Relaxed structures from a DFT study of these cases:
- a 2-atom Ag cluster on bare α-Al2O3(0001)
- a single Ag adatom on bare α-Al2O3(0001)
- a 3-atom Ag cluster on bare α-Al2O3(0001)
- a 4-atom Ag cluster on bare α-Al2O3(0001)
- a 5-atom Ag cluster on bare α-Al2O3(0001)
- a 6-atom Ag cluster on bare α-Al2O3(0001)

They can include metastable forms and reference structures, such as a clean host or a free molecule. Learned potentials proposed many of the starting structures, and made any amorphous part.

A slab (Ag4Al56O84), relaxed in rev-vdW-DF2 with the first 35 atoms held:
144
Lattice="12.5758 0 0 -6.2879 10.891 0 0 0 25.3" pbc="T T F"
Al 0.001 0 2
Al 8.085 1.556 2
Al 3.594 3.112 2
Al -0.897 4.668 2
Al 7.187 6.224 2
Al 2.696 7.78 2
Al -1.796 9.336 2
O 11.002 0.59 2.137
O 1.299 1.069 2.137
O 3.871 1.453 2.137
O 6.511 2.146 2.137
O 9.383 2.625 2.137
O -0.621 3.009 2.137
O 2.019 3.702 2.137
O 4.892 4.181 2.137
O 7.464 4.565 2.137
O -2.472 5.258 2.137
O 0.401 5.737 2.137
O 2.972 6.121 2.137
O 5.612 6.814 2.137
O -4.091 7.293 2.137
O -1.519 7.677 2.137
O 1.121 8.369 2.137
O 3.994 8.848 2.137
O 6.565 9.233 2.137
O -3.37 9.925 2.137
O -0.498 10.404 2.137
O 2.074 10.789 2.137
Al 5.39 1.038 3.002
Al 0.899 2.593 3.002
Al 8.984 4.149 3.002
Al 4.492 5.705 3.002
Al 0.001 7.261 3.002
Al -4.49 8.817 3.002
Al 3.594 10.373 3.002
Al 2.698 0.525 3.303
Al 10.78 2.079 3.304
Al 6.287 3.628 3.305
Al 1.795 5.184 3.307
Al -2.69 6.736 3.304
Al 5.385 8.299 3.299
Al 0.901 9.854 3.304
O 4.264 0.045 4.319
O 6.788 0.556 4.303
O 9.596 0.934 4.3
O -0.221 1.625 4.287
O 2.301 2.111 4.292
O 5.1 2.485 4.299
O 7.865 3.181 4.303
O 10.375 3.68 4.295
O 0.612 4.05 4.296
O 3.381 4.734 4.296
O 5.89 5.223 4.297
O 8.691 5.621 4.316
O -1.114 6.288 4.299
O 1.407 6.782 4.304
O 4.209 7.159 4.301
O 6.973 7.835 4.304
O -3.086 8.342 4.309
O -0.276 8.713 4.298
O 2.485 9.399 4.3
O 5.011 9.889 4.31
O -4.781 10.262 4.293
Al 0.003 0.032 5.191
Al 8.084 1.56 5.202
Al 3.586 3.111 5.202
Al -0.899 4.667 5.207
Al 7.165 6.208 5.208
Al 2.698 7.778 5.203
Al -1.767 9.316 5.217
Al -4.491 8.819 5.526
Al 5.383 1.037 5.623
Al 8.991 4.154 5.628
Al 4.478 5.694 5.619
Al 0.013 7.249 5.626
Al 3.593 10.376 5.621
Al 0.898 2.607 5.652
O 8.367 0.102 6.515
O 11.187 0.471 6.505
O 1.112 0.953 6.472
O 3.873 1.654 6.512
O 6.683 2.038 6.513
O 9.202 2.528 6.517
O -0.638 3.227 6.483
O 2.215 3.606 6.482
O 4.714 4.087 6.52
O 7.472 4.791 6.519
O -2.3 5.16 6.523
O 0.224 5.638 6.519
O 2.986 6.327 6.533
O 5.784 6.697 6.511
O -1.498 7.886 6.509
O 1.304 8.263 6.519
O 3.817 8.747 6.509
O -0.7 10.301 6.524
O 8.298 7.274 6.589
O 6.632 9.399 6.565
O -3.28 9.779 6.598
Al 2.674 0.576 7.548
Al 10.805 2.089 7.532
Al 6.275 3.624 7.522
Al 1.782 5.151 7.541
Al 5.37 8.29 7.489
Al 0.907 9.854 7.525
Al -2.652 6.727 7.562
Al 0 0.064 7.797
Al 8.09 1.559 7.8
Al 3.557 3.106 7.812
Al -0.867 4.634 7.819
Al 7.182 6.203 7.833
Al 2.691 7.773 7.81
Al -1.773 9.331 7.85
Al -4.453 8.817 8.189
O -0.368 1.571 8.649
O 2.418 2.022 8.648
O 6.965 0.449 8.682
O 9.609 1.151 8.688
O 5.099 2.705 8.683
O 7.675 3.08 8.683
O -2.016 3.556 8.694
O 0.639 4.202 8.661
O 3.182 4.628 8.697
O 6.062 5.113 8.704
O 8.707 5.8 8.692
O -1.276 6.167 8.704
O 1.59 6.662 8.701
O 4.228 7.373 8.705
O 6.792 7.774 8.658
O -2.907 8.213 8.662
O -0.251 8.913 8.703
O 2.307 9.304 8.69
O 5.166 9.794 8.655
O -4.779 10.464 8.675
O -2.201 10.87 8.691
Al 4.477 5.695 8.844
Al 5.388 1.048 8.875
Al 8.985 4.141 8.879
Al 0.013 7.246 8.898
Al 3.592 10.386 8.906
Al 0.899 2.6 9.315
Ag 6.129 8.516 10.749
Ag 0.991 0.15 10.945
Ag 0.949 2.655 11.861
Ag 6.074 9.815 13.024

A slab (Ag5Al56O84, net moment 1 μB), relaxed in r2SCAN+rVV10 with the first 35 atoms held:
145
Lattice="12.5758 0 0 -6.2879 10.891 0 0 0 25.3" pbc="T T F"
Al 0.001 0 2
Al 8.085 1.556 2
Al 3.594 3.112 2
Al -0.897 4.668 2
Al 7.187 6.224 2
Al 2.696 7.78 2
Al -1.796 9.336 2
O 11.002 0.59 2.137
O 1.299 1.069 2.137
O 3.871 1.453 2.137
O 6.511 2.146 2.137
O 9.383 2.625 2.137
O -0.621 3.009 2.137
O 2.019 3.702 2.137
O 4.892 4.181 2.137
O 7.464 4.565 2.137
O -2.472 5.258 2.137
O 0.401 5.737 2.137
O 2.972 6.121 2.137
O 5.612 6.814 2.137
O -4.091 7.293 2.137
O -1.519 7.677 2.137
O 1.121 8.369 2.137
O 3.994 8.848 2.137
O 6.565 9.233 2.137
O -3.37 9.925 2.137
O -0.498 10.404 2.137
O 2.074 10.789 2.137
Al 5.39 1.038 3.002
Al 0.899 2.593 3.002
Al 8.984 4.149 3.002
Al 4.492 5.705 3.002
Al 0.001 7.261 3.002
Al -4.49 8.817 3.002
Al 3.594 10.373 3.002
Al 2.695 0.517 3.28
Al 10.782 2.075 3.284
Al 6.291 3.625 3.276
Al 1.791 5.186 3.28
Al -2.69 6.742 3.282
Al 5.392 8.304 3.281
Al 0.897 9.858 3.282
O 4.277 0.057 4.276
O 6.791 0.565 4.277
O 9.592 0.939 4.288
O -0.219 1.616 4.278
O 2.29 2.112 4.261
O 5.101 2.506 4.279
O 7.875 3.179 4.276
O 10.382 3.677 4.277
O 0.612 4.048 4.273
O 3.387 4.732 4.27
O 5.898 5.238 4.282
O 8.699 5.603 4.28
O -1.105 6.281 4.282
O 1.424 6.782 4.301
O 4.197 7.157 4.29
O 6.959 7.828 4.297
O -3.093 8.335 4.282
O -0.28 8.703 4.278
O 2.48 9.406 4.28
O 4.996 9.895 4.284
O -4.786 10.255 4.277
Al -0.001 0.004 5.181
Al 8.081 1.562 5.183
Al 3.567 3.098 5.151
Al -0.892 4.661 5.181
Al 7.208 6.212 5.187
Al 2.697 7.816 5.194
Al -1.788 9.329 5.174
Al 4.491 5.704 5.499
Al 5.394 1.032 5.608
Al 0.889 2.592 5.613
Al 8.997 4.144 5.576
Al 0.009 7.253 5.592
Al -4.498 8.816 5.579
Al 3.592 10.39 5.594
O 1.116 0.945 6.444
O 3.861 1.679 6.417
O 6.706 2.048 6.443
O 2.21 3.598 6.435
O 8.366 0.112 6.489
O 11.177 0.48 6.485
O 9.197 2.55 6.507
O -0.629 3.226 6.453
O 4.712 4.152 6.506
O 7.484 4.77 6.478
O -2.307 5.144 6.491
O 0.225 5.636 6.484
O 5.726 6.66 6.541
O 8.282 7.197 6.485
O -1.505 7.878 6.475
O 1.312 8.241 6.492
O 3.801 8.765 6.477
O 6.584 9.432 6.508
O -3.207 9.809 6.476
O -0.682 10.287 6.454
O 3.061 6.267 6.567
Al 2.702 0.537 7.415
Al 6.291 3.594 7.438
Al 10.803 2.079 7.494
Al 1.773 5.134 7.515
Al -2.678 6.743 7.481
Al 5.376 8.333 7.524
Al 0.879 9.883 7.502
Al 3.576 3.073 7.722
Al 0.017 0.04 7.772
Al 8.057 1.548 7.778
Al -0.873 4.643 7.766
Al 7.196 6.22 7.786
Al 2.683 7.803 7.806
Al -1.784 9.362 7.754
Al 4.461 5.728 8.158
O 2.412 2.006 8.549
O 5.117 2.632 8.525
O 4.108 0.016 8.575
O 6.909 0.47 8.622
O 9.594 1.155 8.636
O -0.369 1.558 8.611
O 7.67 3.095 8.649
O -1.999 3.554 8.639
O 0.631 4.202 8.617
O 3.219 4.604 8.622
O 6.031 5.101 8.593
O 8.711 5.807 8.635
O -1.292 6.179 8.623
O 1.568 6.658 8.633
O 4.217 7.372 8.606
O 6.789 7.749 8.63
O -2.904 8.236 8.613
O -0.278 8.917 8.629
O 2.288 9.332 8.645
O 5.176 9.818 8.643
Al 9.004 4.143 8.687
Al -4.486 8.815 8.715
O -4.744 10.491 8.657
Al -0.004 7.256 8.785
Al 3.595 10.393 8.803
Al 5.379 1.044 9.192
Al 0.891 2.592 9.183
Ag 5.954 3.972 10.625
Ag 2.845 0.752 10.685
Ag 3.279 3.608 10.928
Ag 5.134 1.682 11.753
Ag 1.002 2.443 11.779

A slab (Ag5Al56O84, net moment 1 μB), relaxed in r2SCAN+rVV10 with the first 35 atoms held:
145
Lattice="12.5758 0 0 -6.2879 10.891 0 0 0 25.3" pbc="T T F"
Al 0.001 0 2
Al 8.085 1.556 2
Al 3.594 3.112 2
Al -0.897 4.668 2
Al 7.187 6.224 2
Al 2.696 7.78 2
Al -1.796 9.336 2
O 11.002 0.59 2.137
O 1.299 1.069 2.137
O 3.871 1.453 2.137
O 6.511 2.146 2.137
O 9.383 2.625 2.137
O -0.621 3.009 2.137
O 2.019 3.702 2.137
O 4.892 4.181 2.137
O 7.464 4.565 2.137
O -2.472 5.258 2.137
O 0.401 5.737 2.137
O 2.972 6.121 2.137
O 5.612 6.814 2.137
O -4.091 7.293 2.137
O -1.519 7.677 2.137
O 1.121 8.369 2.137
O 3.994 8.848 2.137
O 6.565 9.233 2.137
O -3.37 9.925 2.137
O -0.498 10.404 2.137
O 2.074 10.789 2.137
Al 5.39 1.038 3.002
Al 0.899 2.593 3.002
Al 8.984 4.149 3.002
Al 4.492 5.705 3.002
Al 0.001 7.261 3.002
Al -4.49 8.817 3.002
Al 3.594 10.373 3.002
Al 2.695 0.519 3.283
Al 10.781 2.071 3.279
Al 6.286 3.633 3.284
Al 1.799 5.186 3.286
Al -2.695 6.747 3.286
Al 5.391 8.298 3.284
Al 0.899 9.852 3.286
O 4.283 0.063 4.283
O 6.786 0.557 4.281
O 9.586 0.944 4.284
O -0.215 1.624 4.265
O 2.309 2.121 4.279
O 5.104 2.49 4.283
O 7.869 3.167 4.286
O 10.382 3.681 4.282
O 0.619 4.049 4.279
O 3.386 4.734 4.279
O 5.907 5.225 4.293
O 8.693 5.594 4.283
O -1.124 6.277 4.302
O 1.397 6.785 4.29
O 4.206 7.153 4.282
O 6.97 7.841 4.275
O -3.087 8.336 4.279
O -0.291 8.713 4.294
O 2.476 9.397 4.286
O 4.986 9.897 4.265
O -4.774 10.265 4.266
Al -6.287 10.889 5.135
Al 8.072 1.541 5.181
Al 3.596 3.123 5.178
Al -0.879 4.656 5.183
Al 7.192 6.243 5.189
Al 2.699 7.778 5.184
Al -1.806 9.334 5.184
Al 8.978 4.15 5.522
Al 5.386 1.036 5.574
Al 0.911 2.596 5.602
Al 4.496 5.705 5.591
Al -0.005 7.264 5.598
Al -4.494 8.817 5.611
Al 3.592 10.367 5.601
O 11.185 0.49 6.433
O 1.123 0.954 6.417
O -0.619 3.235 6.441
O 6.547 9.448 6.434
O 8.37 0.123 6.475
O 3.886 1.652 6.49
O 6.671 2.02 6.486
O 9.207 2.568 6.504
O 2.211 3.594 6.469
O 4.711 4.086 6.484
O 7.522 4.74 6.526
O 0.199 5.639 6.491
O 2.986 6.324 6.491
O 5.795 6.694 6.482
O 8.296 7.189 6.457
O -1.514 7.885 6.498
O 1.293 8.263 6.496
O 3.812 8.744 6.472
O -3.175 9.824 6.452
O -0.687 10.336 6.523
O -2.366 5.099 6.566
Al 2.669 0.513 7.408
Al 10.825 2.063 7.4
Al 6.277 3.629 7.507
Al 1.795 5.172 7.494
Al -2.723 6.78 7.527
Al 5.405 8.312 7.469
Al 0.915 9.856 7.501
Al 0.01 0 7.682
Al 8.091 1.543 7.772
Al 3.568 3.111 7.765
Al -0.873 4.651 7.794
Al 7.188 6.269 7.792
Al 2.708 7.794 7.768
Al -1.827 9.336 7.781
Al 8.983 4.177 8.27
O -0.347 1.55 8.523
O -4.764 10.433 8.534
O 6.981 0.444 8.646
Al 5.399 1.033 8.647
O 9.637 1.11 8.599
O 2.429 1.99 8.608
O 5.094 2.693 8.629
O 7.704 3.082 8.593
O -2.028 3.523 8.63
O 0.636 4.213 8.627
O 3.193 4.634 8.641
O 6.062 5.129 8.621
O 8.702 5.824 8.626
O -1.293 6.191 8.634
O 1.578 6.676 8.627
O 4.227 7.379 8.634
O 6.796 7.796 8.609
O -2.962 8.258 8.633
O -0.286 8.928 8.637
O 2.327 9.323 8.641
O 5.174 9.818 8.607
O -2.228 10.876 8.668
Al 4.487 5.714 8.763
Al 0 7.267 8.764
Al 3.614 10.363 9.049
Al 0.892 2.594 9.144
Al -4.51 8.82 9.145
Ag 10.744 1.985 10.546
Ag 2.357 0.47 10.628
Ag 5.907 10.609 11.012
Ag 0.581 2.216 11.746
Ag -4.61 8.994 11.747

A slab (Ag5Al56O84, net moment 1 μB), relaxed in r2SCAN+rVV10 with the first 35 atoms held:
145
Lattice="12.5758 0 0 -6.2879 10.891 0 0 0 25.3" pbc="T T F"
Al 0.001 0 2
Al 8.085 1.556 2
Al 3.594 3.112 2
Al -0.897 4.668 2
Al 7.187 6.224 2
Al 2.696 7.78 2
Al -1.796 9.336 2
O 11.002 0.59 2.137
O 1.299 1.069 2.137
O 3.871 1.453 2.137
O 6.511 2.146 2.137
O 9.383 2.625 2.137
O -0.621 3.009 2.137
O 2.019 3.702 2.137
O 4.892 4.181 2.137
O 7.464 4.565 2.137
O -2.472 5.258 2.137
O 0.401 5.737 2.137
O 2.972 6.121 2.137
O 5.612 6.814 2.137
O -4.091 7.293 2.137
O -1.519 7.677 2.137
O 1.121 8.369 2.137
O 3.994 8.848 2.137
O 6.565 9.233 2.137
O -3.37 9.925 2.137
O -0.498 10.404 2.137
O 2.074 10.789 2.137
Al 5.39 1.038 3.002
Al 0.899 2.593 3.002
Al 8.984 4.149 3.002
Al 4.492 5.705 3.002
Al 0.001 7.261 3.002
Al -4.49 8.817 3.002
Al 3.594 10.373 3.002
Al 2.694 0.521 3.287
Al 10.777 2.071 3.288
Al 6.289 3.632 3.289
Al 1.802 5.179 3.279
Al -2.701 6.742 3.285
Al 5.394 8.299 3.284
Al 0.904 9.861 3.279
O 4.273 0.07 4.283
O 6.783 0.56 4.279
O 9.589 0.93 4.279
O -0.209 1.627 4.282
O 2.299 2.125 4.283
O 5.102 2.487 4.28
O 7.868 3.17 4.288
O 10.383 3.665 4.286
O 0.602 4.062 4.301
O 3.375 4.727 4.276
O 5.897 5.224 4.283
O 8.697 5.599 4.285
O -1.112 6.282 4.288
O 1.399 6.792 4.268
O 4.217 7.151 4.26
O 6.988 7.843 4.278
O -3.066 8.336 4.304
O -0.301 8.713 4.284
O 2.465 9.386 4.28
O 4.996 9.895 4.276
O -4.77 10.269 4.286
Al 2.73 7.768 5.145
Al -0.002 0.001 5.18
Al 8.08 1.548 5.185
Al 3.601 3.116 5.178
Al -0.926 4.654 5.199
Al 7.189 6.225 5.186
Al -1.798 9.371 5.192
Al 0.006 7.263 5.474
Al 5.39 1.052 5.591
Al 0.897 2.593 5.585
Al 8.967 4.136 5.599
Al 4.51 5.7 5.612
Al -4.487 8.809 5.596
Al 3.593 10.378 5.618
O 11.194 0.49 6.449
O 2.971 6.337 6.42
O 3.791 8.727 6.43
O 8.344 0.109 6.45
O 1.12 0.984 6.484
O 3.878 1.66 6.486
O 6.673 2.03 6.499
O 9.196 2.519 6.49
O -0.592 3.235 6.516
O 2.183 3.599 6.487
O 4.698 4.067 6.465
O 7.464 4.768 6.491
O -2.306 5.125 6.482
O 0.216 5.716 6.526
O 5.806 6.715 6.456
O 8.312 7.193 6.494
O 1.22 8.229 6.508
O 6.579 9.438 6.474
O -3.174 9.794 6.489
O -0.691 10.313 6.485
O -1.417 7.833 6.573
Al 1.847 5.196 7.437
Al 2.689 0.526 7.483
Al 10.758 2.03 7.506
Al 6.273 3.642 7.498
Al -2.733 6.708 7.533
Al 5.377 8.303 7.472
Al 0.917 9.885 7.47
Al 2.733 7.786 7.715
Al 8.102 1.534 7.778
Al 3.605 3.138 7.768
Al -0.923 4.643 7.814
Al 7.139 6.217 7.775
Al -1.796 9.353 7.816
Al 6.253 10.874 7.763
Al -0.049 7.253 8.053
O 1.54 6.694 8.524
O 6.961 0.438 8.647
O 9.609 1.072 8.611
O -0.405 1.517 8.629
O 2.48 2.019 8.623
O 5.105 2.708 8.646
O 7.674 3.062 8.639
O 3.212 4.679 8.617
O 6.014 5.122 8.626
O 8.669 5.79 8.648
O -1.299 6.191 8.599
O 4.219 7.321 8.571
O 6.77 7.751 8.635
O -2.932 8.231 8.635
O -0.239 8.895 8.623
O 2.338 9.324 8.557
O 5.117 9.778 8.582
O -4.778 10.477 8.616
O -2.197 10.874 8.65
Al 0.896 2.583 8.719
O -2.04 3.535 8.655
O 0.642 4.264 8.666
Al 5.392 1.055 8.766
Al 8.962 4.134 8.811
Al -4.509 8.818 8.785
Al 4.494 5.716 9.177
Al 3.606 10.355 9.21
Ag 1.779 5.689 10.615
Ag 1.232 8.688 10.608
Ag 3.785 7.48 11.12
Ag 3.327 10.095 11.75
Ag 1.63 7.207 12.795

A slab (Ag5Al56O84, net moment 1 μB), relaxed in r2SCAN+rVV10 with the first 35 atoms held:
145
Lattice="12.5758 0 0 -6.2879 10.891 0 0 0 25.3" pbc="T T F"
Al 0.001 0 2
Al 8.085 1.556 2
Al 3.594 3.112 2
Al -0.897 4.668 2
Al 7.187 6.224 2
Al 2.696 7.78 2
Al -1.796 9.336 2
O 11.002 0.59 2.137
O 1.299 1.069 2.137
O 3.871 1.453 2.137
O 6.511 2.146 2.137
O 9.383 2.625 2.137
O -0.621 3.009 2.137
O 2.019 3.702 2.137
O 4.892 4.181 2.137
O 7.464 4.565 2.137
O -2.472 5.258 2.137
O 0.401 5.737 2.137
O 2.972 6.121 2.137
O 5.612 6.814 2.137
O -4.091 7.293 2.137
O -1.519 7.677 2.137
O 1.121 8.369 2.137
O 3.994 8.848 2.137
O 6.565 9.233 2.137
O -3.37 9.925 2.137
O -0.498 10.404 2.137
O 2.074 10.789 2.137
Al 5.39 1.038 3.002
Al 0.899 2.593 3.002
Al 8.984 4.149 3.002
Al 4.492 5.705 3.002
Al 0.001 7.261 3.002
Al -4.49 8.817 3.002
Al 3.594 10.373 3.002
Al 2.699 0.519 3.283
Al 10.785 2.081 3.277
Al 6.287 3.634 3.284
Al 1.795 5.182 3.286
Al -2.695 6.745 3.287
Al 5.395 8.292 3.28
Al 0.891 9.853 3.282
O 4.293 0.065 4.276
O 6.812 0.556 4.299
O 9.582 0.934 4.283
O -0.23 1.606 4.283
O 2.3 2.116 4.277
O 5.111 2.49 4.283
O 7.867 3.181 4.28
O 10.377 3.672 4.279
O 0.608 4.041 4.279
O 3.384 4.74 4.28
O 5.893 5.238 4.283
O 8.696 5.598 4.28
O -1.115 6.28 4.29
O 1.395 6.776 4.284
O 4.195 7.177 4.302
O 6.969 7.842 4.276
O -3.085 8.337 4.28
O -0.286 8.71 4.283
O 2.482 9.392 4.288
O 4.991 9.905 4.269
O -4.767 10.263 4.262
Al 8.081 1.589 5.186
Al 3.595 3.115 5.177
Al -0.901 4.66 5.184
Al 7.192 6.232 5.182
Al 2.663 7.761 5.197
Al -1.796 9.336 5.184
Al -6.253 10.875 5.152
Al 3.596 10.371 5.476
Al 5.392 1.029 5.592
Al 0.903 2.596 5.612
Al 8.981 4.168 5.582
Al 4.494 5.712 5.589
Al -0.015 7.249 5.597
Al -4.478 8.812 5.618
O 1.097 0.95 6.433
O -0.634 3.224 6.449
O 6.557 9.452 6.432
O 11.098 0.442 6.518
O 3.885 1.66 6.472
O 6.706 2.019 6.483
O 9.192 2.539 6.476
O 2.21 3.603 6.453
O 4.715 4.095 6.479
O 7.476 4.77 6.489
O -2.311 5.134 6.508
O 0.214 5.629 6.493
O 2.993 6.351 6.499
O 5.785 6.713 6.484
O 8.298 7.178 6.457
O -1.515 7.878 6.487
O 1.289 8.24 6.477
O 3.817 8.848 6.55
O -3.175 9.827 6.451
O -0.67 10.306 6.49
O 8.455 0.062 6.56
Al 10.793 2.104 7.434
Al 2.683 0.511 7.477
Al 6.284 3.647 7.482
Al 1.784 5.151 7.502
Al -2.71 6.763 7.5
Al 5.446 8.298 7.486
Al 0.864 9.822 7.529
Al -6.238 10.887 7.727
Al 8.074 1.572 7.8
Al 3.572 3.104 7.753
Al -0.878 4.647 7.781
Al 7.2 6.266 7.774
Al 2.677 7.759 7.812
Al -1.839 9.331 7.771
Al 3.558 10.355 8.059
O -0.364 1.556 8.533
O 6.949 0.454 8.631
O 9.633 1.121 8.597
O 2.442 2.003 8.579
O 5.109 2.703 8.615
O 7.686 3.093 8.641
O 0.629 4.188 8.628
O 3.198 4.635 8.626
O 6.078 5.134 8.625
O 8.702 5.827 8.644
O -1.306 6.173 8.641
O 1.554 6.648 8.649
O 4.232 7.37 8.639
O 6.826 7.803 8.612
O -2.963 8.239 8.614
O -0.309 8.904 8.645
O 2.293 9.309 8.597
O 5.143 9.813 8.581
O -4.759 10.44 8.584
O -2.207 10.863 8.632
O -2.021 3.539 8.654
Al 8.983 4.173 8.714
Al 5.373 1.043 8.776
Al 4.497 5.704 8.758
Al -0.019 7.249 8.802
Al 0.919 2.566 9.15
Al -4.476 8.839 9.203
Ag 10.873 1.381 10.556
Ag 5.609 9.58 10.777
Ag 0.906 0.915 11.322
Ag -4.501 9.163 11.772
Ag 11.299 0.245 12.902

A slab (Ag5Al56O84, net moment 1 μB), relaxed in PBEsol with the first 35 atoms held:
145
Lattice="12.5758 0 0 -6.2879 10.891 0 0 0 25.3" pbc="T T F"
Al 0.001 0 2
Al 8.085 1.556 2
Al 3.594 3.112 2
Al -0.897 4.668 2
Al 7.187 6.224 2
Al 2.696 7.78 2
Al -1.796 9.336 2
O 11.002 0.59 2.137
O 1.299 1.069 2.137
O 3.871 1.453 2.137
O 6.511 2.146 2.137
O 9.383 2.625 2.137
O -0.621 3.009 2.137
O 2.019 3.702 2.137
O 4.892 4.181 2.137
O 7.464 4.565 2.137
O -2.472 5.258 2.137
O 0.401 5.737 2.137
O 2.972 6.121 2.137
O 5.612 6.814 2.137
O -4.091 7.293 2.137
O -1.519 7.677 2.137
O 1.121 8.369 2.137
O 3.994 8.848 2.137
O 6.565 9.233 2.137
O -3.37 9.925 2.137
O -0.498 10.404 2.137
O 2.074 10.789 2.137
Al 5.39 1.038 3.002
Al 0.899 2.593 3.002
Al 8.984 4.149 3.002
Al 4.492 5.705 3.002
Al 0.001 7.261 3.002
Al -4.49 8.817 3.002
Al 3.594 10.373 3.002
Al 2.695 0.519 3.294
Al 10.781 2.071 3.291
Al 6.286 3.633 3.295
Al 1.799 5.186 3.297
Al -2.694 6.747 3.297
Al 5.391 8.298 3.295
Al 0.899 9.851 3.298
O 4.282 0.065 4.292
O 6.785 0.555 4.29
O 9.588 0.944 4.293
O -0.216 1.627 4.273
O 2.31 2.119 4.288
O 5.105 2.492 4.293
O 7.867 3.167 4.294
O 10.381 3.679 4.29
O 0.622 4.05 4.288
O 3.385 4.737 4.288
O 5.908 5.223 4.303
O 8.695 5.595 4.291
O -1.125 6.279 4.313
O 1.397 6.783 4.301
O 4.208 7.153 4.292
O 6.969 7.842 4.284
O -3.087 8.333 4.289
O -0.289 8.714 4.306
O 2.473 9.399 4.296
O 4.984 9.895 4.273
O -4.771 10.263 4.274
Al -6.287 10.889 5.144
Al 8.071 1.54 5.193
Al 3.596 3.124 5.191
Al -0.879 4.656 5.196
Al 7.193 6.243 5.202
Al 2.701 7.778 5.198
Al -1.807 9.334 5.198
Al 8.978 4.149 5.531
Al 5.386 1.036 5.584
Al 0.911 2.595 5.618
Al 4.497 5.705 5.603
Al -0.004 7.264 5.612
Al -4.494 8.817 5.627
Al 3.592 10.367 5.617
O 11.184 0.491 6.448
O 1.125 0.95 6.43
O 6.543 9.447 6.449
O 8.369 0.125 6.493
O 3.888 1.652 6.511
O 6.667 2.02 6.506
O 9.206 2.57 6.521
O -0.62 3.238 6.457
O 2.213 3.594 6.487
O 4.712 4.089 6.504
O 7.524 4.737 6.544
O 0.201 5.64 6.514
O 2.988 6.322 6.513
O 5.795 6.693 6.503
O 8.297 7.186 6.475
O -1.513 7.883 6.522
O 1.291 8.264 6.519
O 3.812 8.743 6.489
O -3.173 9.823 6.469
O -0.687 10.342 6.548
O -2.369 5.096 6.587
Al 2.669 0.512 7.433
Al 10.824 2.064 7.422
Al 6.278 3.629 7.536
Al 1.795 5.169 7.523
Al 5.407 8.312 7.494
Al 0.917 9.859 7.531
Al -2.725 6.779 7.557
Al 0.01 0 7.701
Al 8.089 1.545 7.798
Al 3.567 3.111 7.792
Al -0.874 4.646 7.823
Al 7.192 6.268 7.819
Al 2.711 7.797 7.794
Al -1.831 9.336 7.809
Al 8.981 4.176 8.261
O -0.351 1.549 8.542
Al 5.396 1.032 8.614
O 9.639 1.118 8.631
O 2.431 1.986 8.641
O 7.7 3.083 8.623
O 6.792 7.793 8.645
O 5.183 9.813 8.64
O -4.763 10.437 8.559
O 6.986 0.442 8.683
O 5.095 2.7 8.661
O -2.029 3.516 8.662
O 0.637 4.216 8.668
O 3.184 4.629 8.678
O 6.07 5.125 8.656
Al 4.487 5.715 8.741
O 8.705 5.822 8.66
O -1.301 6.186 8.668
O 1.587 6.671 8.66
Al 0.001 7.268 8.742
O 4.231 7.39 8.668
O -2.959 8.254 8.675
O -0.285 8.938 8.671
O 2.325 9.323 8.679
O -2.239 10.875 8.699
Al 3.62 10.366 9.087
Al 0.889 2.588 9.188
Al -4.513 8.824 9.188
Ag 2.313 0.471 10.648
Ag 10.752 1.973 10.554
Ag 5.884 10.613 11.044
Ag 0.554 2.19 11.784
Ag -4.643 9.024 11.786
